Relaxed structures from a DFT study of a Ga dangling bond (backed by two As and one O) near the interface of Al2O3 on cation-terminated In0.5Ga0.5As(001)

They can include metastable forms and reference structures, such as a clean host or a free molecule. Learned potentials proposed many of the starting structures, and made any amorphous part.

A reaction's end (Al58As48Ga28H3In28O99, net moment 1 μB), relaxed in r2SCAN:
264
Lattice="11.849 0 0 0 11.7451 0 0.4268 0.5867 31.418" pbc="T T T"
In 0.403 0.099 0.054
Ga 9.175 3.119 0.097
O 7.925 10.644 0.126
In 11.383 6.652 0.306
In 6.138 0.134 0.445
Ga 2.395 3.627 0.757
Ga 2.934 9.198 0.882
Ga 8.96 9.302 0.89
As 4.325 4.931 1.508
As 7.679 1.847 1.663
As 10.243 4.74 1.692
As 1.512 7.531 1.846
As 7.487 7.547 1.78
As 1.584 1.638 1.893
As 10.543 10.81 1.917
As 4.455 10.659 2.024
In 5.904 3.354 2.986
Ga 8.997 0.404 3.238
In 11.825 3.262 3.231
Ga 2.987 6.108 3.25
Ga 8.845 6.144 3.249
In 6.003 9.015 3.347
Ga 3.045 0.366 3.429
In 0.073 9.16 3.355
As 4.476 1.88 4.699
As 1.63 4.668 4.725
As 7.495 4.665 4.68
As 4.309 7.613 4.744
As 10.281 7.614 4.7
As 7.63 10.598 4.678
As 10.274 1.838 4.774
As 1.694 10.584 4.819
In 6.021 0.317 6.147
In 11.896 0.334 6.202
Ga 3.04 3.248 6.184
Ga 8.884 3.269 6.2
In 5.962 6.165 6.176
In 11.896 6.179 6.179
Ga 8.949 9.115 6.159
Ga 3.029 9.102 6.25
As 10.289 4.713 7.649
As 7.572 7.655 7.63
As 4.42 10.598 7.646
As 10.306 10.573 7.643
As 1.677 1.785 7.655
As 7.578 1.769 7.677
As 4.383 4.705 7.665
As 1.645 7.634 7.675
Ga 3.036 0.303 9.105
Ga 8.959 0.292 9.115
In 5.985 3.246 9.136
In 11.903 3.243 9.113
Ga 3.023 6.167 9.112
Ga 8.944 6.192 9.096
In 5.989 9.116 9.123
In 11.89 9.11 9.125
As 10.332 1.748 10.59
As 4.391 1.766 10.587
As 1.645 4.731 10.577
As 7.602 4.731 10.58
As 4.405 7.607 10.579
As 10.318 7.614 10.594
As 1.65 10.586 10.564
As 7.603 10.566 10.588
In 6.039 0.332 12.04
Ga 3.014 3.256 12.004
Ga 8.98 3.26 12.02
Ga 2.994 9.069 11.976
Ga 8.948 9.07 12.041
In 11.923 0.284 12.086
In 6.028 6.182 12.09
In 11.923 6.173 12.099
As 4.389 10.528 13.363
As 1.648 1.846 13.493
As 7.627 1.839 13.499
As 4.401 4.68 13.492
As 10.306 10.509 13.509
As 10.352 4.664 13.56
As 7.646 7.615 13.591
As 1.66 7.673 13.558
Ga 3.069 0.296 14.745
Ga 8.99 0.322 14.895
Ga 3.048 6.147 14.934
In 5.981 9.165 14.902
In 5.963 3.221 15.007
In 11.931 3.242 15.114
Ga 9.012 6.088 15.07
In 11.802 9.016 15.072
As 1.613 10.72 16.207
As 4.507 1.483 16.323
As 7.469 10.782 16.308
As 4.5 7.581 16.38
As 10.377 1.601 16.501
As 7.643 4.559 16.528
As 1.777 4.729 16.49
As 10.384 7.452 16.685
Ga 2.906 9.073 17.403
Ga 8.769 9.128 17.494
Ga 3.087 2.925 17.614
In 6.421 6.464 17.788
In 0.438 0.497 18.015
Ga 8.889 2.844 17.999
O 1.542 8.014 18.151
In 6.105 0.407 18.268
In 0.503 6.203 18.303
O 7.39 8.178 18.385
O 1.647 2.131 18.573
O 7.882 1.502 18.914
O 4.361 3.34 18.931
H 9.65 3.737 19.015
O 2.834 10.033 19.087
O 8.775 10.172 19.124
O 3.41 6.035 19.507
O 4.36 0.706 19.582
Al 1.384 8.992 19.59
O 5.752 10.254 19.675
O 0.777 4.633 19.757
Al 4.616 4.846 19.775
O 6.105 5.839 19.785
Al 7.247 9.308 19.758
O 11.53 9.336 19.833
O 11.7 11.76 19.948
Al 1.193 2.962 20.058
Al 10.228 10.643 20.12
Al 4.072 10.792 20.135
O 11.837 6.964 20.47
Al 4.415 2.252 20.554
Al 8.063 1.472 20.73
O 11.507 2.502 20.795
O 6.32 2.201 20.88
O 2.309 8.325 20.948
Al 3.151 6.822 20.994
O 9.623 0.491 21.107
O 2.642 2.933 21.08
Al 0.522 5.518 21.241
O 7.242 8.214 21.19
Al 11.049 8.344 21.334
O 4.802 4.027 21.361
Al 6.247 6.716 21.353
O 9.634 9.551 21.418
O 8.614 3.096 21.483
Al 11.466 0.848 21.621
O 3.239 10.616 21.797
Al 10.344 3.288 21.919
Al 6.758 3.686 21.887
O 7.391 11.916 21.896
O 2.183 5.665 21.993
O 4.603 6.932 21.99
O 4.354 1.202 22.144
O 11.022 4.905 22.218
O 6.984 5.433 22.338
O 1.297 0.918 22.364
Al 3.126 4.076 22.427
O 9.943 7.388 22.465
Al 8.538 8.549 22.489
O 0.382 9.048 22.519
Al 2.201 9.247 22.473
Al 6.035 1.088 22.578
Al 9.024 11.474 22.79
Al 2.925 12.113 22.785
O 10.906 11.437 23.03
O 11.059 2.306 23.219
O 6.569 2.693 23.338
Al 10.346 6.022 23.474
O 1.655 3.741 23.598
O 2.921 8.089 23.638
O 4.209 4.737 23.696
O 8.584 9.952 23.668
Al 1.091 2.054 23.765
Al 3.847 6.548 23.797
O 7.644 7.666 23.82
Al 11.846 10.214 23.817
O 8.874 1.156 23.93
Al 7.357 5.959 24.018
O 1.827 10.318 24.075
O 9.019 5.144 24.203
O 6.202 0.456 24.347
O 2.856 1.288 24.324
O 11.811 6.342 24.44
Al 7.37 1.77 24.583
Al 1.242 5.089 24.733
O 5.303 6.779 24.757
Al 10.367 1.646 24.861
Al 8.207 8.914 25.089
Al 2.436 8.968 25.104
O 12.144 1.411 25.194
Al 5.097 4.677 25.244
O 6.865 4.775 25.232
O 11.058 9.524 25.229
O 2.688 5.921 25.266
O 6.379 9.522 25.369
O 9.514 7.533 25.544
Al 8.61 4.112 25.675
Al 11.449 7.744 25.706
Al 3.754 1.453 25.837
O 10.306 3.325 25.756
Al 6.114 11.207 25.812
Al 5.421 8.144 25.898
O 4.699 3.011 25.971
O 7.884 2.499 26.053
O 1.284 8.29 26.222
O 3.76 8.75 26.227
O 9.807 12.205 26.234
O 1.097 4.277 26.31
O 4.619 11.8 26.52
O 8.616 9.675 26.683
Al 10.319 10.471 26.688
Al 0.781 1.01 26.802
O 4.595 5.337 26.931
Al 2.671 5.089 27.035
O 12.145 11.137 27.04
O 2.439 1.47 27.069
Al 11.475 3.645 27.082
O 11.185 6.549 27.062
Al 9.42 6.636 27.056
O 6.605 7.468 27.077
O 8.804 5.007 27.214
O 6.99 12.023 27.163
Al 8.519 1.212 27.32
Al 2.635 8.075 27.61
Al 4.933 3.637 27.727
O 11.632 2.046 27.849
O 1.954 6.428 28.001
Al 7.634 8.827 28.026
Al 5.665 6.317 28.144
O 3.174 3.772 28.212
O 10.836 9.439 28.211
Al 5.469 11.999 28.333
O 4.199 7.54 28.415
O 6.03 9.727 28.412
O 4.974 2.067 28.532
O 8.956 2.596 28.472
O 6.367 4.561 28.461
Al 12.138 6.195 28.476
O 8.884 7.452 28.455
Al 12.234 10.398 28.61
Al 3.091 1.911 28.691
Al 8.137 4.151 28.663
O 11.819 4.467 28.689
O 1.977 9.503 28.703
O 9.278 11.991 28.778
O 3.738 11.872 29.104
Al 10.556 1.429 29.174
Al 5.214 8.555 29.441
Al 9.99 8.471 29.464
O 8.419 9.484 29.515
O 6.241 7.121 29.725
O 11.443 7.184 29.695
O 11.782 11.776 29.681
Al 3.038 10.463 29.77
Al 8.12 11.153 29.8
O 6.562 12.004 29.81
O 1.844 2.139 29.954
Al 0.706 3.508 30.023
H 5.066 2.275 30.157
O 8.573 4.677 30.297
O 10.978 2.627 30.568
O 4.193 9.376 30.596
O 1.45 4.696 31.089
O 4.931 2.329 31.155
O 10.429 8.832 31.188
H 4.109 1.842 31.318
O 2.178 10.831 31.257
In 7.139 6.151 31.365

A reaction's end (Al58As48Ga28H3In28O99, net moment 1 μB), relaxed in r2SCAN:
264
Lattice="11.849 0 0 0 11.7451 0 0.4268 0.5867 31.418" pbc="T T T"
In 0.451 0.117 0.017
H 5.998 1.915 0.123
Ga 9.114 3.141 0.119
O 7.834 10.698 0.126
In 5.969 0.139 0.302
In 11.417 6.663 0.281
Ga 2.561 3.258 0.36
Ga 2.938 9.196 0.845
Ga 8.926 9.333 0.817
As 4.409 4.652 1.456
As 10.28 4.738 1.667
As 7.536 7.47 1.725
As 7.837 1.832 1.83
As 1.587 7.47 1.804
As 1.597 1.612 1.895
As 10.571 10.746 1.879
As 4.465 10.648 2.001
In 5.953 3.234 3.091
Ga 3.115 6.038 3.144
In 11.872 3.231 3.17
Ga 8.896 6.088 3.238
Ga 9.127 0.288 3.319
In 6.017 8.962 3.273
In 0.11 9.088 3.311
Ga 3.027 0.328 3.402
As 1.712 4.631 4.638
As 4.477 1.784 4.729
As 7.541 4.633 4.696
As 4.353 7.56 4.697
As 10.316 7.566 4.681
As 7.656 10.513 4.654
As 10.344 1.831 4.786
As 1.708 10.525 4.797
In 6.057 0.236 6.148
In 0.116 6.123 6.125
In 0.095 0.291 6.205
Ga 3.065 3.216 6.166
Ga 8.925 3.228 6.211
In 5.995 6.138 6.172
Ga 3.051 9.048 6.217
Ga 8.982 9.058 6.154
As 4.408 4.674 7.649
As 10.346 4.682 7.627
As 7.604 7.618 7.631
As 4.439 10.535 7.635
As 10.329 10.538 7.627
As 7.602 1.723 7.663
As 1.71 1.758 7.65
As 1.673 7.591 7.652
Ga 3.068 0.267 9.095
Ga 8.983 0.257 9.111
In 6.008 3.208 9.122
In 11.931 3.206 9.117
Ga 3.048 6.133 9.105
Ga 8.988 6.157 9.083
In 6.014 9.075 9.129
In 11.917 9.073 9.107
As 1.67 10.558 10.549
As 4.413 1.738 10.579
As 10.349 1.718 10.586
As 1.667 4.705 10.573
As 7.627 4.701 10.558
As 4.422 7.573 10.579
As 10.344 7.587 10.587
As 7.622 10.54 10.584
In 6.059 0.309 12.044
Ga 3.035 3.233 12.003
Ga 8.996 3.237 12.017
Ga 3.012 9.047 11.973
Ga 8.968 9.046 12.038
In 11.945 0.257 12.083
In 6.053 6.149 12.084
In 11.945 6.149 12.102
As 4.4 10.511 13.362
As 1.66 1.829 13.489
As 7.638 1.826 13.499
As 4.418 4.66 13.491
As 10.32 10.491 13.504
As 10.363 4.646 13.557
As 7.657 7.598 13.583
As 1.673 7.66 13.556
Ga 3.081 0.284 14.749
Ga 9 0.305 14.894
Ga 3.061 6.135 14.935
In 5.995 9.153 14.905
In 5.974 3.206 15.02
In 11.939 3.226 15.118
Ga 9.024 6.079 15.072
In 11.814 9.005 15.079
As 1.617 10.72 16.21
As 4.503 1.479 16.335
As 7.467 10.786 16.308
As 4.505 7.576 16.383
As 10.379 1.587 16.503
As 7.652 4.558 16.531
As 1.776 4.73 16.488
As 10.386 7.451 16.689
Ga 2.913 9.076 17.41
Ga 8.771 9.139 17.5
Ga 3.078 2.928 17.623
In 6.431 6.468 17.795
In 0.441 0.494 18.033
Ga 8.892 2.836 18.004
O 1.536 8.029 18.149
In 6.096 0.415 18.291
In 0.51 6.212 18.312
O 7.389 8.192 18.387
O 1.628 2.145 18.576
O 7.871 1.512 18.923
O 4.351 3.353 18.929
H 9.664 3.726 19.012
O 2.832 10.048 19.087
O 8.769 10.194 19.12
O 3.381 6.042 19.499
O 4.346 0.725 19.596
Al 1.372 9.014 19.586
O 5.747 10.279 19.67
O 0.742 4.643 19.759
Al 4.595 4.861 19.775
O 6.084 5.856 19.782
Al 7.243 9.326 19.76
O 11.52 9.358 19.827
O 11.697 11.783 19.968
Al 1.17 2.975 20.066
Al 10.219 10.669 20.131
Al 4.059 10.812 20.149
O 11.815 6.979 20.464
Al 4.395 2.27 20.571
Al 8.049 1.492 20.744
O 11.492 2.521 20.82
O 6.302 2.218 20.888
O 2.289 8.344 20.944
Al 3.121 6.835 20.986
O 9.613 0.51 21.117
O 2.622 2.952 21.076
Al 0.484 5.531 21.247
O 7.226 8.233 21.189
Al 11.036 8.361 21.333
O 4.782 4.042 21.358
Al 6.227 6.737 21.353
O 9.621 9.562 21.409
O 8.599 3.114 21.494
Al 11.461 0.871 21.652
O 3.228 10.638 21.805
Al 10.326 3.3 21.95
Al 6.739 3.706 21.899
O 7.377 11.938 21.902
O 2.15 5.681 21.982
O 4.578 6.956 21.971
O 4.328 1.226 22.168
O 10.991 4.925 22.235
O 6.957 5.456 22.344
O 1.288 0.941 22.4
Al 3.091 4.097 22.426
O 9.932 7.409 22.466
Al 8.528 8.57 22.49
O 0.368 9.072 22.518
Al 2.186 9.268 22.469
Al 6.015 1.106 22.588
Al 9.008 11.508 22.807
Al 2.91 12.123 22.836
O 10.893 11.457 23.041
O 11.048 2.319 23.248
O 6.551 2.711 23.347
Al 10.311 6.047 23.492
O 1.637 3.761 23.607
O 2.907 8.114 23.63
O 4.185 4.777 23.668
O 8.579 9.977 23.667
Al 1.09 2.068 23.816
Al 3.833 6.577 23.789
O 7.638 7.694 23.817
Al 11.836 10.235 23.822
O 8.86 1.187 23.943
Al 7.305 5.997 24.032
O 1.82 10.343 24.071
O 8.98 5.182 24.228
O 6.193 0.46 24.334
O 2.823 1.295 24.381
O 11.786 6.37 24.443
Al 7.347 1.782 24.596
Al 1.217 5.116 24.735
O 5.311 6.812 24.717
Al 10.349 1.679 24.897
Al 8.2 8.94 25.09
Al 2.431 8.99 25.1
Al 5.062 4.676 25.212
O 6.827 4.792 25.234
O 11.047 9.559 25.239
O 12.13 1.48 25.264
O 2.666 5.949 25.253
O 6.376 9.527 25.365
O 9.496 7.559 25.545
Al 8.558 4.143 25.699
Al 11.428 7.776 25.709
O 10.256 3.364 25.769
Al 6.083 11.211 25.791
Al 3.7 1.48 25.927
O 4.634 3.05 25.914
Al 5.423 8.149 25.894
O 7.843 2.526 26.065
O 9.768 0.493 26.249
O 1.271 8.32 26.215
O 3.755 8.748 26.218
O 1.062 4.313 26.318
O 4.577 11.772 26.496
O 8.615 9.689 26.692
Al 10.306 10.514 26.695
Al 0.796 1.075 26.881
O 4.577 5.37 26.883
Al 2.655 5.111 27.03
Al 11.436 3.668 27.079
Al 9.39 6.648 27.053
O 11.156 6.577 27.057
O 6.604 7.447 27.068
O 12.121 11.197 27.07
O 6.966 12.023 27.123
O 2.441 1.528 27.197
Al 8.463 1.252 27.333
O 8.748 5.03 27.256
Al 2.618 8.095 27.598
Al 4.898 3.658 27.674
O 11.541 2.077 27.868
O 1.93 6.455 27.988
Al 7.642 8.829 28.024
Al 5.623 6.319 28.119
O 3.171 3.843 28.221
O 10.835 9.45 28.203
O 5.006 2.067 28.333
Al 5.421 12.075 28.266
O 4.179 7.541 28.409
O 6.055 9.667 28.389
O 8.827 2.632 28.535
O 6.294 4.6 28.48
Al 12.12 6.212 28.455
O 8.877 7.463 28.467
Al 12.219 10.422 28.619
Al 8.038 4.191 28.714
O 11.739 4.504 28.684
O 1.975 9.533 28.689
O 9.23 12.019 28.776
Al 3.187 2.025 28.92
O 3.761 11.912 29.148
Al 10.516 1.424 29.203
Al 5.203 8.555 29.419
Al 9.997 8.483 29.455
O 8.43 9.493 29.539
O 6.2 7.105 29.74
O 11.439 7.195 29.689
Al 3.05 10.491 29.747
O 11.696 11.753 29.727
O 6.504 11.943 29.728
Al 8.076 11.158 29.776
O 1.623 2.097 29.885
Al 0.599 3.52 30.006
O 8.342 4.719 30.44
H 4.899 2.94 30.535
O 3.957 2.742 30.603
O 10.855 2.677 30.571
O 4.199 9.387 30.575
O 1.468 4.612 31.069
O 10.441 8.846 31.179
O 2.158 10.798 31.237
In 6.978 6.203 31.41

A reaction's end (Al58As48Ga28H3In28O99, net moment 1 μB), relaxed in HSE06:
264
Lattice="11.849 0 0 0 11.7451 0 0.4268 0.5867 31.418" pbc="T T T"
In 0.41 0.088 0.05
Ga 9.16 3.119 0.088
O 7.899 10.626 0.118
In 11.365 6.648 0.305
In 6.134 0.122 0.445
Ga 2.385 3.623 0.764
Ga 2.93 9.19 0.858
Ga 8.94 9.29 0.878
As 4.32 4.916 1.526
As 7.667 1.84 1.663
As 10.236 4.734 1.691
As 1.499 7.53 1.838
As 7.472 7.54 1.791
As 1.567 1.63 1.894
As 10.536 10.798 1.904
As 4.45 10.647 2.02
In 5.902 3.343 2.995
Ga 8.993 0.396 3.233
In 11.813 3.256 3.232
Ga 2.977 6.109 3.251
Ga 8.84 6.138 3.252
In 0.065 9.156 3.35
Ga 3.037 0.357 3.425
In 5.995 9.013 3.353
As 4.471 1.87 4.699
As 1.617 4.664 4.722
As 7.486 4.659 4.684
As 4.305 7.61 4.748
As 10.281 7.61 4.7
As 7.62 10.595 4.679
As 10.27 1.83 4.774
As 1.68 10.578 4.817
In 6.015 0.313 6.148
In 11.89 0.33 6.201
Ga 3.032 3.243 6.181
Ga 8.879 3.263 6.202
In 5.955 6.161 6.176
In 11.89 6.175 6.18
Ga 8.944 9.11 6.159
Ga 3.02 9.099 6.252
As 10.289 4.708 7.65
As 7.563 7.65 7.63
As 4.417 10.594 7.647
As 10.305 10.57 7.643
As 1.666 1.781 7.655
As 7.567 1.764 7.679
As 4.38 4.7 7.665
As 1.634 7.629 7.677
Ga 3.031 0.3 9.106
Ga 8.953 0.288 9.117
In 5.979 3.243 9.136
In 11.898 3.24 9.114
Ga 3.018 6.163 9.114
Ga 8.939 6.188 9.097
In 5.984 9.112 9.122
In 11.885 9.108 9.125
As 10.331 1.745 10.591
As 4.39 1.763 10.587
As 1.637 4.726 10.579
As 7.592 4.726 10.581
As 4.406 7.604 10.581
As 10.317 7.613 10.594
As 1.642 10.582 10.567
As 7.593 10.562 10.589
In 6.033 0.328 12.04
Ga 3.01 3.251 12.007
Ga 8.975 3.255 12.02
Ga 2.991 9.067 11.98
Ga 8.943 9.068 12.043
In 11.921 0.283 12.086
In 6.024 6.179 12.09
In 11.92 6.174 12.097
As 4.388 10.528 13.369
As 1.642 1.839 13.499
As 7.617 1.833 13.5
As 4.401 4.678 13.492
As 10.306 10.51 13.508
As 10.352 4.665 13.555
As 7.638 7.612 13.592
As 1.653 7.669 13.56
Ga 3.067 0.293 14.76
Ga 8.985 0.318 14.899
Ga 3.047 6.143 14.938
In 5.979 9.165 14.901
In 5.96 3.22 15.004
In 11.927 3.247 15.105
Ga 9.011 6.087 15.07
In 11.803 9.023 15.067
As 1.603 10.72 16.222
As 4.515 1.487 16.331
As 7.466 10.771 16.316
As 4.502 7.581 16.378
As 10.373 1.615 16.494
As 7.634 4.561 16.525
As 1.771 4.722 16.493
As 10.395 7.45 16.677
Ga 2.904 9.066 17.41
Ga 8.77 9.113 17.499
Ga 3.086 2.922 17.628
In 6.415 6.461 17.794
In 0.422 0.516 18.009
Ga 8.874 2.842 18.003
O 1.544 8.007 18.162
In 6.11 0.4 18.269
In 0.506 6.202 18.302
O 7.389 8.168 18.388
O 1.643 2.13 18.581
O 7.871 1.498 18.921
O 4.358 3.338 18.945
H 9.633 3.743 19.019
O 2.851 10.019 19.093
O 8.785 10.152 19.125
O 3.414 6.027 19.522
O 4.38 0.7 19.587
Al 1.397 8.984 19.601
O 5.764 10.252 19.678
O 0.771 4.63 19.757
Al 4.615 4.839 19.792
O 6.101 5.834 19.784
Al 7.252 9.297 19.758
O 11.551 9.341 19.854
O 11.681 11.766 19.929
Al 1.198 2.964 20.067
Al 10.233 10.633 20.125
Al 4.084 10.788 20.139
O 11.84 6.96 20.467
Al 4.423 2.248 20.563
Al 8.065 1.47 20.738
O 11.513 2.498 20.802
O 6.325 2.203 20.89
Al 3.153 6.814 21.005
O 2.32 8.319 20.956
O 9.622 0.482 21.11
O 2.647 2.933 21.087
Al 0.52 5.516 21.24
O 7.244 8.203 21.189
Al 11.06 8.339 21.338
O 4.806 4.02 21.373
Al 6.249 6.707 21.353
O 9.639 9.534 21.412
O 8.622 3.091 21.485
Al 11.467 0.84 21.614
O 3.242 10.617 21.795
Al 10.35 3.282 21.922
Al 6.765 3.679 21.895
O 7.399 11.923 21.907
O 2.179 5.66 21.995
O 4.608 6.924 21.993
O 4.363 1.194 22.148
O 11.024 4.901 22.219
O 6.992 5.426 22.336
O 1.299 0.917 22.362
Al 3.126 4.078 22.432
O 9.951 7.381 22.465
Al 8.545 8.538 22.485
O 0.391 9.036 22.524
Al 2.207 9.247 22.474
Al 6.043 1.089 22.586
Al 9.032 11.472 22.79
Al 2.928 12.115 22.783
O 10.916 11.426 23.015
O 11.063 2.305 23.223
O 6.584 2.686 23.343
Al 10.353 6.02 23.476
O 1.66 3.738 23.603
O 2.93 8.087 23.633
O 4.209 4.745 23.698
O 8.59 9.944 23.657
Al 1.089 2.052 23.76
Al 3.854 6.551 23.8
O 7.649 7.662 23.82
Al 11.854 10.208 23.811
O 8.892 1.144 23.937
Al 7.374 5.954 24.013
O 1.833 10.312 24.068
O 9.027 5.144 24.205
O 2.858 1.284 24.322
O 6.217 0.455 24.355
O 11.815 6.339 24.442
Al 7.388 1.761 24.581
Al 1.248 5.09 24.731
O 5.3 6.784 24.768
Al 10.371 1.656 24.872
Al 8.213 8.915 25.084
Al 2.44 8.963 25.094
O 12.146 1.42 25.194
Al 5.1 4.695 25.245
O 6.869 4.78 25.225
O 11.069 9.527 25.228
O 2.692 5.921 25.266
O 6.386 9.528 25.378
O 9.523 7.536 25.538
Al 8.614 4.117 25.679
Al 11.454 7.746 25.701
Al 3.755 1.468 25.835
O 10.312 3.333 25.761
Al 6.123 11.213 25.824
Al 5.425 8.15 25.908
O 7.898 2.501 26.043
O 4.694 3.027 25.97
O 1.291 8.29 26.212
O 3.762 8.764 26.217
O 9.816 12.213 26.246
O 1.097 4.291 26.31
O 4.634 11.827 26.524
O 8.63 9.679 26.672
Al 10.329 10.475 26.684
Al 0.781 1.023 26.801
O 4.595 5.347 26.931
Al 2.67 5.1 27.031
O 12.148 11.15 27.036
O 2.44 1.478 27.065
Al 11.48 3.656 27.083
Al 9.425 6.646 27.051
O 11.187 6.562 27.063
O 6.616 7.469 27.076
O 8.806 5.02 27.212
O 6.997 12.037 27.171
Al 8.528 1.225 27.324
Al 2.64 8.086 27.598
Al 4.927 3.652 27.72
O 11.638 2.059 27.85
O 1.959 6.441 27.997
Al 7.648 8.834 28.017
Al 5.672 6.321 28.139
O 3.171 3.784 28.204
O 10.847 9.454 28.211
Al 5.469 12.044 28.331
O 6.366 4.569 28.447
O 8.894 7.463 28.45
O 4.206 7.552 28.393
O 6.055 9.716 28.413
O 4.967 2.093 28.539
O 8.955 2.614 28.46
Al 12.144 6.205 28.473
Al 0.393 10.414 28.602
Al 3.088 1.928 28.684
Al 8.133 4.162 28.657
O 11.825 4.479 28.687
O 1.985 9.521 28.686
O 9.274 12.016 28.794
O 3.744 11.888 29.093
Al 10.563 1.439 29.172
Al 5.221 8.553 29.427
Al 9.999 8.48 29.455
O 8.437 9.497 29.498
O 6.223 7.108 29.731
O 11.458 7.195 29.695
O 11.789 11.788 29.677
Al 3.051 10.474 29.75
Al 8.108 11.158 29.789
O 6.555 12.016 29.81
O 1.844 2.147 29.949
Al 0.704 3.511 30.021
H 5.054 2.291 30.173
O 8.548 4.671 30.3
O 10.969 2.639 30.56
O 4.194 9.378 30.576
O 1.447 4.687 31.092
O 4.919 2.329 31.164
O 10.411 8.812 31.188
O 2.189 10.836 31.236
H 4.097 1.846 31.322
In 7.116 6.15 31.377
